Relaxed structures from a DFT study of interstitial H near the interface of Si3N4 on Si(001)

They can include metastable forms and reference structures, such as a clean host or a free molecule. Learned potentials proposed many of the starting structures, and made any amorphous part.

A periodic cell (H19N72Si163, net moment 1 μB), relaxed in r2SCAN:
254
Lattice="11.5491 0 0 0 11.5491 0 0.5542 0.4135 28.1478" pbc="T T T"
N 6.872 3.52 0.024
H 7.788 6.863 0.025
N 11.407 5.053 0.099
Si 6.56 8.963 0.083
N 6.537 10.652 0.113
H 0.177 5.973 0.378
N 4.05 3.929 0.455
N 4.158 0.232 0.565
Si 9.726 0.459 0.809
Si 9.926 4.569 0.978
Si 9.734 8.475 0.978
Si 2.489 3.471 1.154
Si 5.654 3.799 1.217
Si 2.545 11.517 1.23
Si 2.816 7.73 1.327
Si 5.641 11.429 1.425
Si 5.206 7.831 1.559
Si 9.97 2.38 2.216
Si 2.138 5.67 2.353
Si 9.777 6.397 2.377
Si 5.895 5.806 2.515
Si 9.649 10.211 2.486
Si 5.993 1.926 2.587
Si 2.165 9.639 2.573
Si 2.262 1.804 2.696
Si 5.723 9.683 2.931
Si 8.04 2.167 3.725
Si 0.191 6.052 3.705
Si 0.2 2.149 3.788
Si 7.881 6.055 3.776
Si 0.109 9.885 3.775
Si 3.975 5.773 3.894
Si 7.835 9.853 3.949
Si 4.138 1.931 4.052
Si 3.843 9.733 4.219
Si 0.188 4.107 5.115
Si 7.937 4.081 5.121
Si 0.174 7.924 5.148
Si 0.169 0.226 5.2
Si 7.9 0.273 5.226
Si 7.859 7.892 5.245
Si 4.047 3.925 5.306
Si 3.952 7.701 5.325
Si 4.007 0.121 5.492
Si 9.835 4.057 6.522
Si 9.813 0.179 6.604
Si 2.066 4.027 6.571
Si 6.024 4.031 6.562
Si 2.024 7.841 6.622
Si 5.935 7.84 6.603
Si 9.815 7.859 6.558
Si 2.017 0.197 6.692
Si 6.015 0.186 6.682
Si 9.819 2.148 7.918
Si 9.816 5.948 7.938
Si 2.048 2.148 7.989
Si 5.982 2.146 7.979
Si 2.059 5.927 7.967
Si 5.971 5.93 7.96
Si 2.07 9.765 7.979
Si 5.973 9.758 7.974
Si 9.807 9.769 7.951
Si 4.016 2.148 9.299
Si 7.916 2.148 9.316
Si 7.89 5.946 9.314
Si 11.714 5.93 9.341
Si 4.014 5.95 9.292
Si 7.885 9.738 9.339
Si 4.021 9.769 9.31
Si 11.694 2.145 9.351
Si 11.716 9.744 9.354
Si 4.023 0.18 10.601
Si 7.895 0.181 10.603
Si 11.721 0.172 10.632
Si 4.006 4.063 10.687
Si 7.884 4.062 10.717
Si 11.721 4.056 10.745
Si 4.017 7.841 10.704
Si 7.871 7.817 10.742
Si 11.728 7.817 10.748
Si 5.957 0.216 11.924
Si 2.109 0.2 11.963
Si 5.922 4.078 12.046
Si 9.801 11.669 11.967
Si 2.115 4.074 12.098
Si 9.802 4.065 12.09
Si 2.119 7.827 12.121
Si 5.92 7.821 12.103
Si 9.797 7.779 12.105
Si 5.887 2.119 13.316
Si 9.808 2.054 13.269
Si 2.083 9.849 13.333
Si 5.982 9.862 13.277
Si 2.15 2.099 13.358
Si 9.801 9.752 13.351
Si 2.143 5.928 13.6
Si 5.884 5.904 13.561
Si 9.806 5.913 13.589
Si 7.858 2.011 14.536
Si 11.729 2.019 14.597
Si 4.055 10.017 14.579
Si 7.869 9.73 14.675
Si 11.715 9.774 14.713
Si 4.031 2.185 14.797
Si 7.815 5.836 14.92
Si 11.764 5.92 14.987
Si 4.027 5.92 15.119
Si 7.852 11.706 15.927
Si 4.128 8.211 15.975
Si 11.646 11.717 16.021
Si 4.017 0.276 16.135
Si 7.875 3.736 16.082
Si 11.723 3.789 16.099
Si 7.773 7.858 16.143
Si 11.848 7.972 16.245
Si 4.011 3.796 16.575
H 9.609 9.786 17.169
Si 9.686 0.67 17.284
Si 9.805 3.137 17.279
Si 9.744 8.292 17.295
Si 2.363 8.68 17.392
Si 6.034 11.684 17.392
Si 1.993 11.784 17.398
Si 5.915 8.521 17.465
Si 6.189 3.2 17.646
Si 1.819 3.305 17.721
N 6.07 10.12 18.195
N 2.11 10.245 18.271
N 6.304 1.528 18.469
N 1.619 1.637 18.489
N 2.782 7.441 18.561
H 6.396 6.651 18.8
N 5.678 7.37 18.753
N 9.817 3.959 18.891
N 1.35 4.519 18.945
H 11.586 7.176 18.915
H 6.81 10.08 18.906
N 6.682 4.295 18.972
N 4.036 5.102 19.438
Si 4.196 6.837 19.404
Si 9.921 11.148 19.402
Si 1.363 7.333 19.54
N 11.125 9.886 19.471
Si 9.827 8.692 19.598
Si 8.25 4.014 19.706
Si 11.344 4.238 19.746
Si 1.242 10.146 19.788
Si 0.774 1.367 20.043
N 8.743 10.052 20.124
Si 6.434 1.664 20.216
Si 5.387 4.296 20.183
N 10.655 0.863 20.259
H 10.037 1.666 20.32
Si 2.488 4.899 20.254
N 1.625 8.734 20.563
N 7.857 2.56 20.666
N 5.127 2.695 20.701
N 0.508 2.921 20.667
N 1.76 6.333 20.822
N 1.582 11.539 20.81
H 3.984 10.203 20.899
N 9.287 7.727 20.975
N 8.421 4.98 21.118
H 6.089 8.615 21.089
N 4.167 7.192 21.186
N 10.973 5.079 21.26
N 5.997 0.547 21.516
Si 2.585 7.728 21.529
H 6.579 5.723 21.638
Si 8.331 9.165 21.562
N 5.778 5.107 21.652
Si 9.589 6.118 21.669
N 6.61 9.197 21.747
N 3.11 4.382 21.81
N 3.98 10.394 21.904
Si 11.294 3.54 22.044
Si 4.903 1.792 22.147
Si 8.3 3.524 22.061
Si 4.302 5.724 22.202
Si 2.645 11.484 22.21
Si 5.698 10.563 22.292
N 3.195 1.571 22.386
H 11.578 8.676 22.392
N 9.824 2.838 22.46
H 10.972 11.495 22.749
Si 2.538 3.119 22.828
N 11.313 7.963 23.06
N 2.414 8.092 23.115
N 0.853 3.057 23.22
N 8.963 9.457 23.217
N 9.297 6.38 23.412
N 7.748 3.972 23.623
Si 9.701 1.754 23.738
N 10.761 11.76 23.72
N 8.256 0.846 23.786
N 5.491 2.072 23.81
Si 9.827 8.02 23.837
N 2.018 10.844 23.77
N 4.217 5.976 23.909
Si 1.117 7.438 23.937
H 6.875 3.587 23.965
N 6.071 10.827 24.003
N 1.361 5.797 24.103
H 4.432 7.976 24.191
Si 9.083 10.912 24.173
Si 2.652 9.266 24.311
Si 6.62 0.887 24.429
N 3.097 3.543 24.375
Si 8.345 5.367 24.476
H 0.603 5.309 24.578
Si 2.836 5.221 24.745
N 4.293 8.856 24.68
Si 0.813 11.604 24.776
Si 0.525 2.808 24.867
N 7.032 6.372 24.909
Si 5.48 5.712 25.028
N 10.376 2.444 25.071
Si 4.486 2.822 25.076
N 1.402 8.457 25.325
Si 5.558 9.781 25.296
N 1.36 1.511 25.516
N 10.091 8.374 25.553
N 5.265 4.178 25.768
N 8.783 10.779 25.85
N 11.921 4.123 25.921
N 9.077 4.848 25.967
N 11.823 10.749 26.092
N 6.612 1.017 26.165
Si 10.266 3.682 26.2
Si 11.651 9.055 26.248
N 3.964 1.759 26.317
N 6.969 8.847 26.305
Si 8.804 9.172 26.387
N 2.82 5.337 26.482
Si 6.757 7.097 26.485
N 4.737 10.609 26.502
N 5.175 6.546 26.59
Si 5.067 0.648 27.003
Si 2.345 1.731 26.952
H 4.059 10.065 27.019
Si 8.009 11.925 27.035
Si 4.448 5.071 27.078
Si 1.415 4.595 27.175
H 10.189 3.228 27.581
Si 8.601 5.063 27.664
N 7.816 6.569 27.676
Si 11.987 11.103 27.801
N 9.069 1.295 27.871
N 2.066 3.19 27.927
H 2.993 8.33 28.041
N 11.595 9.282 27.996
N 2.049 11.877 27.959
H 7.758 2.965 28.124
N 8.839 9.003 28.089

A periodic cell (H19N72Si163, net moment 1 μB), relaxed in r2SCAN:
254
Lattice="11.5491 0 0 0 11.5491 0 0.5542 0.4135 28.1478" pbc="T T T"
N 6.85 3.534 0.017
N 11.39 5.021 0.077
Si 6.562 8.957 0.067
N 6.541 10.647 0.109
H 0.137 5.96 0.314
N 4.036 3.947 0.465
N 4.153 0.23 0.566
Si 9.719 0.453 0.815
Si 9.916 4.555 0.982
Si 9.715 8.463 0.977
Si 2.477 3.467 1.152
Si 5.642 3.807 1.221
Si 2.542 11.521 1.243
Si 2.809 7.731 1.324
Si 5.642 11.427 1.421
Si 5.202 7.831 1.546
Si 9.965 2.372 2.224
Si 2.123 5.671 2.348
Si 9.764 6.39 2.373
Si 5.887 5.811 2.515
Si 9.631 10.203 2.485
Si 5.989 1.927 2.583
Si 2.16 9.638 2.577
Si 2.259 1.808 2.703
Si 5.716 9.68 2.925
Si 8.033 2.166 3.727
Si 0.179 6.056 3.702
Si 0.197 2.151 3.793
Si 7.873 6.052 3.775
Si 0.098 9.885 3.771
Si 3.964 5.775 3.889
Si 7.823 9.85 3.952
Si 4.138 1.935 4.053
Si 3.839 9.732 4.218
Si 0.183 4.111 5.114
Si 7.93 4.08 5.122
Si 0.166 7.926 5.146
Si 0.162 0.225 5.199
Si 7.892 0.272 5.226
Si 7.852 7.89 5.244
Si 4.044 3.93 5.304
Si 3.946 7.701 5.324
Si 4.003 0.123 5.489
Si 9.83 4.059 6.52
Si 9.806 0.181 6.602
Si 2.062 4.031 6.569
Si 6.019 4.034 6.563
Si 2.018 7.844 6.619
Si 5.929 7.839 6.602
Si 9.808 7.861 6.556
Si 2.012 0.199 6.688
Si 6.009 0.189 6.683
Si 9.814 2.151 7.916
Si 9.812 5.951 7.936
Si 9.803 9.771 7.948
Si 5.976 2.148 7.979
Si 2.044 2.15 7.986
Si 2.055 5.931 7.964
Si 5.967 5.932 7.961
Si 2.066 9.767 7.975
Si 5.969 9.759 7.971
Si 11.69 2.148 9.348
Si 4.011 2.152 9.298
Si 7.912 2.152 9.315
Si 7.887 5.95 9.313
Si 11.71 5.933 9.338
Si 4.01 5.955 9.29
Si 7.881 9.741 9.337
Si 11.712 9.747 9.349
Si 4.017 9.773 9.307
Si 4.019 0.182 10.598
Si 7.892 0.184 10.601
Si 11.718 0.175 10.628
Si 4.003 4.067 10.684
Si 7.883 4.066 10.715
Si 11.719 4.06 10.74
Si 4.014 7.846 10.701
Si 7.87 7.822 10.739
Si 11.726 7.821 10.743
Si 5.954 0.22 11.921
Si 2.106 0.202 11.959
Si 5.92 4.084 12.043
Si 9.799 11.672 11.965
Si 2.112 4.081 12.095
Si 9.801 4.072 12.088
Si 2.116 7.833 12.117
Si 5.918 7.827 12.099
Si 9.797 7.785 12.101
Si 5.886 2.125 13.31
Si 9.81 2.059 13.264
Si 2.079 9.853 13.331
Si 5.982 9.866 13.275
Si 2.148 2.103 13.35
Si 9.801 9.757 13.35
Si 2.139 5.936 13.596
Si 5.883 5.912 13.557
Si 9.807 5.921 13.586
Si 7.859 2.018 14.527
Si 11.73 2.022 14.593
Si 4.053 10.019 14.573
Si 7.869 9.734 14.673
Si 11.714 9.779 14.715
Si 4.028 2.189 14.787
Si 7.816 5.85 14.914
Si 11.764 5.93 14.987
Si 4.025 5.93 15.111
Si 7.86 11.713 15.918
Si 4.125 8.218 15.977
Si 11.65 11.724 16.023
Si 4.015 0.28 16.124
Si 7.879 3.748 16.067
Si 11.727 3.794 16.091
Si 7.773 7.866 16.148
Si 11.846 7.98 16.25
Si 4.001 3.808 16.557
H 9.61 9.794 17.168
Si 9.689 0.68 17.282
Si 9.808 3.149 17.269
Si 9.744 8.301 17.306
Si 2.363 8.687 17.398
Si 6.035 11.694 17.37
Si 2 11.787 17.4
Si 5.912 8.533 17.466
Si 6.178 3.225 17.614
Si 1.82 3.31 17.719
N 6.075 10.136 18.188
N 2.12 10.252 18.278
N 6.299 1.549 18.438
N 1.638 1.643 18.489
N 2.781 7.446 18.566
H 6.396 6.68 18.815
N 5.671 7.39 18.763
N 9.821 3.999 18.869
N 6.664 4.338 18.936
N 1.352 4.53 18.938
H 11.588 7.183 18.923
H 6.827 10.1 18.887
N 4.031 5.112 19.446
Si 4.191 6.846 19.41
Si 9.935 11.159 19.397
Si 1.364 7.338 19.549
N 11.138 9.893 19.466
Si 8.243 4.075 19.647
Si 9.829 8.713 19.609
Si 11.346 4.253 19.745
Si 1.253 10.151 19.8
Si 0.789 1.371 20.042
N 8.753 10.08 20.125
N 10.677 0.872 20.238
Si 6.445 1.685 20.174
Si 5.388 4.313 20.164
Si 2.48 4.893 20.258
H 10.059 1.667 20.358
N 7.842 2.618 20.602
N 1.64 8.736 20.57
N 5.115 2.704 20.654
N 0.518 2.93 20.654
N 1.76 6.331 20.826
N 1.603 11.547 20.823
H 3.991 10.23 20.859
N 9.301 7.761 20.989
N 8.402 5.051 21.075
H 6.135 8.661 21.05
N 4.172 7.169 21.2
N 10.964 5.072 21.264
N 5.999 0.568 21.49
Si 2.59 7.721 21.538
H 6.535 5.751 21.633
Si 8.36 9.216 21.592
N 5.787 5.068 21.68
Si 9.606 6.152 21.674
N 6.63 9.223 21.744
N 3.1 4.356 21.812
N 3.994 10.39 21.869
Si 11.273 3.499 22.036
Si 8.325 3.587 21.965
Si 4.875 1.788 22.061
Si 4.291 5.696 22.207
Si 2.656 11.453 22.236
Si 5.698 10.571 22.27
N 3.22 1.551 22.434
N 9.802 2.805 22.389
H 11.582 8.737 22.459
Si 2.515 3.104 22.846
H 11.039 11.56 22.788
N 11.3 7.961 23.047
N 2.413 8.069 23.124
N 0.833 3.025 23.213
N 8.965 9.531 23.232
N 9.285 6.397 23.413
H 6.269 2.946 23.724
N 7.945 3.772 23.687
N 8.232 0.928 23.834
N 5.559 2.172 23.796
Si 9.813 8.072 23.833
N 2.104 10.825 23.81
N 10.902 11.52 23.799
Si 9.12 2.399 23.889
N 4.211 5.943 23.914
Si 1.097 7.428 23.932
N 5.994 10.854 23.995
N 1.343 5.783 24.088
H 4.446 7.925 24.207
Si 9.251 11.06 24.172
Si 2.667 9.234 24.328
N 3.08 3.54 24.385
Si 6.638 0.825 24.473
H 0.587 5.272 24.538
Si 8.38 5.317 24.473
Si 2.812 5.222 24.749
N 4.308 8.813 24.68
Si 11.984 2.733 24.838
Si 0.804 11.528 24.774
N 7.033 6.291 24.877
Si 5.477 5.664 25.027
N 10.276 2.498 25.067
Si 4.427 2.834 25.133
N 1.401 8.425 25.33
Si 5.553 9.755 25.292
N 1.301 1.477 25.522
N 10.092 8.391 25.552
N 5.242 4.155 25.804
N 8.805 10.835 25.842
N 11.943 4.074 25.896
N 9.099 4.859 25.993
N 11.883 10.709 26.145
N 6.587 1.009 26.185
Si 10.301 3.71 26.25
N 3.93 1.693 26.283
N 6.982 8.842 26.251
Si 11.661 9.03 26.27
Si 6.773 7.085 26.438
Si 8.812 9.221 26.352
N 2.809 5.35 26.485
N 4.742 10.568 26.518
N 5.188 6.54 26.566
Si 2.3 1.701 26.94
Si 5.047 0.613 27.011
H 4.073 10.013 27.037
Si 8.02 11.933 27.043
Si 4.434 5.092 27.091
Si 1.413 4.568 27.158
H 10.254 3.239 27.627
Si 8.583 5.077 27.676
N 7.806 6.585 27.662
Si 11.994 11.07 27.831
N 9.053 1.325 27.895
N 2.078 3.174 27.913
H 2.987 8.332 28.038
N 11.599 9.242 28.027
N 2.042 11.872 27.984
H 7.748 2.981 28.125
H 8.378 7.311 28.082
N 8.837 9.011 28.059

A periodic cell (H19N72Si163, charge -1), relaxed in r2SCAN:
254
Lattice="11.5491 0 0 0 11.5491 0 0.5542 0.4135 28.1478" pbc="T T T"
N 6.865 3.492 0.033
N 11.396 5.033 0.101
Si 6.578 8.896 0.058
N 6.605 10.575 0.199
H 0.075 6.008 0.256
N 4.033 3.924 0.47
N 4.166 0.155 0.612
Si 9.736 0.43 0.828
Si 9.917 4.543 0.972
Si 9.729 8.438 0.975
Si 2.474 3.452 1.151
Si 5.637 3.765 1.208
Si 2.817 7.703 1.337
Si 2.552 11.491 1.261
Si 5.655 11.359 1.446
Si 5.212 7.799 1.561
Si 9.978 2.356 2.222
Si 2.121 5.645 2.351
Si 9.768 6.365 2.383
Si 5.883 5.772 2.513
Si 9.634 10.173 2.495
Si 5.994 1.885 2.578
Si 2.16 9.611 2.593
Si 2.275 1.792 2.711
Si 5.715 9.632 2.961
Si 8.039 2.144 3.723
Si 0.181 6.034 3.708
Si 0.207 2.134 3.794
Si 7.87 6.029 3.776
Si 0.097 9.857 3.78
Si 3.964 5.748 3.893
Si 7.828 9.822 3.966
Si 4.151 1.912 4.061
Si 3.834 9.709 4.238
Si 0.184 4.091 5.118
Si 7.929 4.059 5.118
Si 0.164 0.206 5.196
Si 7.894 0.253 5.227
Si 0.164 7.902 5.151
Si 4.046 3.907 5.307
Si 3.946 7.673 5.328
Si 7.852 7.862 5.251
Si 4.003 0.104 5.499
Si 9.827 4.044 6.519
Si 9.808 0.166 6.603
Si 2.063 4.015 6.568
Si 6.02 4.018 6.562
Si 2.018 7.826 6.62
Si 5.928 7.822 6.604
Si 9.808 7.84 6.56
Si 2.011 0.188 6.691
Si 6.012 0.172 6.686
Si 9.81 2.138 7.918
Si 9.812 5.933 7.941
Si 2.036 2.139 7.989
Si 5.975 2.135 7.98
Si 2.053 5.915 7.964
Si 5.966 5.917 7.962
Si 5.97 9.742 7.974
Si 2.066 9.752 7.973
Si 9.804 9.754 7.952
Si 4.006 2.146 9.295
Si 7.907 2.143 9.316
Si 11.684 2.141 9.349
Si 4.007 5.946 9.287
Si 7.885 5.939 9.313
Si 11.711 5.919 9.338
Si 7.882 9.729 9.338
Si 11.716 9.733 9.348
Si 4.016 9.765 9.303
Si 4.014 0.176 10.591
Si 7.888 0.176 10.597
Si 11.715 0.164 10.619
Si 3.996 4.063 10.681
Si 7.878 4.06 10.714
Si 11.715 4.052 10.742
Si 4.012 7.838 10.696
Si 7.87 7.811 10.738
Si 11.728 7.807 10.742
Si 5.947 0.219 11.915
Si 2.1 0.202 11.951
Si 5.912 4.083 12.041
Si 9.797 11.664 11.955
Si 2.11 4.077 12.097
Si 9.796 4.069 12.086
Si 2.118 7.827 12.119
Si 5.914 7.824 12.096
Si 9.798 7.777 12.099
Si 9.809 2.053 13.248
Si 2.146 2.099 13.348
Si 5.878 2.123 13.304
Si 9.797 9.752 13.34
Si 2.073 9.855 13.323
Si 5.974 9.867 13.269
Si 2.139 5.931 13.602
Si 5.876 5.912 13.558
Si 9.802 5.917 13.587
Si 7.858 2.012 14.503
Si 11.724 2.031 14.582
Si 4.045 10.03 14.564
Si 7.866 9.725 14.661
Si 11.704 9.788 14.703
Si 4.024 2.2 14.785
Si 7.81 5.842 14.909
Si 11.759 5.934 14.984
Si 4.023 5.927 15.119
Si 7.864 11.71 15.891
Si 7.868 3.733 16.044
Si 4.117 8.232 15.965
Si 11.642 11.737 16.01
Si 4.021 0.289 16.121
Si 11.71 3.799 16.086
Si 7.774 7.86 16.141
Si 11.835 7.995 16.237
Si 3.994 3.806 16.578
H 9.597 9.797 17.112
Si 9.682 0.689 17.269
Si 9.788 3.165 17.273
Si 9.739 8.313 17.307
Si 1.992 0.267 17.391
Si 2.355 8.718 17.383
Si 6.056 11.7 17.361
Si 5.909 8.532 17.454
Si 6.191 3.198 17.613
Si 1.795 3.329 17.726
N 6.095 10.134 18.157
N 2.111 10.28 18.248
N 6.357 1.535 18.405
N 1.616 1.663 18.465
N 2.757 7.484 18.536
N 5.647 7.388 18.73
H 6.349 6.652 18.771
N 9.785 4.014 18.853
N 6.651 4.372 18.862
N 1.298 4.55 18.914
H 11.574 7.26 18.881
H 6.827 10.102 18.878
N 3.964 5.137 19.366
Si 4.16 6.859 19.397
N 11.145 9.912 19.423
Si 9.935 11.172 19.387
Si 1.342 7.4 19.528
Si 8.196 4.101 19.647
Si 9.835 8.734 19.617
Si 11.307 4.26 19.749
Si 1.257 10.191 19.794
Si 0.789 1.39 20.048
Si 5.321 4.291 20.072
N 8.765 10.096 20.111
N 10.674 0.886 20.209
Si 6.364 1.713 20.195
Si 2.431 4.937 20.233
H 10.053 1.663 20.411
N 5.006 2.688 20.473
N 7.777 2.667 20.588
N 0.489 2.944 20.641
N 1.647 8.78 20.555
N 1.706 6.379 20.786
N 1.607 11.571 20.805
H 6.159 8.836 20.944
H 4.029 10.224 20.922
N 9.304 7.784 20.986
N 8.39 5.075 21.064
N 4.139 7.182 21.167
N 10.944 5.077 21.263
H 6.455 5.873 21.392
N 5.769 5.14 21.514
Si 2.571 7.736 21.522
N 6.016 0.701 21.58
Si 8.357 9.254 21.601
Si 9.591 6.163 21.671
N 6.635 9.322 21.702
N 3.018 4.435 21.78
N 4.025 10.445 21.918
Si 11.243 3.491 22.039
Si 8.281 3.606 21.966
Si 4.908 2.049 22.235
Si 4.285 5.678 22.168
Si 2.698 11.537 22.23
Si 5.733 10.682 22.312
N 3.182 1.622 22.35
N 9.766 2.777 22.355
H 11.605 8.761 22.489
H 4.886 3.458 22.673
Si 2.532 3.133 22.823
H 11.038 11.537 22.827
N 11.32 7.967 23.05
N 2.419 8.09 23.11
N 0.827 3.055 23.204
N 8.982 9.542 23.238
N 9.287 6.418 23.411
N 7.973 3.808 23.684
Si 9.828 8.08 23.825
N 2.117 10.864 23.811
N 10.904 11.508 23.837
N 8.231 0.932 23.92
Si 9.093 2.411 23.885
N 4.231 5.911 23.887
Si 1.122 7.433 23.935
N 5.382 1.815 24.007
N 6.143 10.748 24.034
N 1.371 5.792 24.099
H 4.44 7.928 24.212
Si 9.24 11.075 24.212
Si 2.683 9.265 24.302
N 3.054 3.502 24.411
Si 6.601 0.809 24.544
H 0.601 5.281 24.519
Si 8.383 5.32 24.46
Si 2.835 5.182 24.743
N 4.301 8.805 24.706
Si 12.007 2.756 24.828
Si 0.817 11.543 24.79
N 7.036 6.285 24.884
N 10.289 2.527 25.034
Si 5.49 5.611 25.005
Si 4.453 2.742 25.11
N 1.419 8.441 25.323
Si 5.57 9.738 25.292
N 1.284 1.49 25.564
N 10.113 8.376 25.555
N 5.226 4.12 25.796
N 11.943 4.089 25.907
N 8.835 10.807 25.898
N 9.104 4.875 25.999
Si 10.303 3.718 26.226
N 11.908 10.707 26.164
N 6.602 0.945 26.287
N 6.995 8.807 26.311
Si 11.677 9.028 26.259
N 3.917 1.737 26.415
Si 6.764 7.045 26.444
Si 8.834 9.188 26.366
N 2.811 5.331 26.494
N 4.757 10.552 26.532
N 5.186 6.503 26.564
Si 5.031 0.605 27.035
Si 2.29 1.715 26.978
H 4.007 10.022 26.956
Si 4.439 5.048 27.067
Si 8.024 11.888 27.095
Si 1.41 4.579 27.163
H 10.228 3.234 27.605
Si 8.577 5.05 27.669
N 7.771 6.541 27.702
Si 12.006 11.054 27.842
N 9.05 1.3 27.947
N 2.026 3.186 27.968
N 11.614 9.225 28.035
N 2.032 11.872 28.029
H 7.76 2.938 28.13
H 8.382 7.267 28.069
H 2.989 8.301 28.056
N 8.859 8.938 28.075
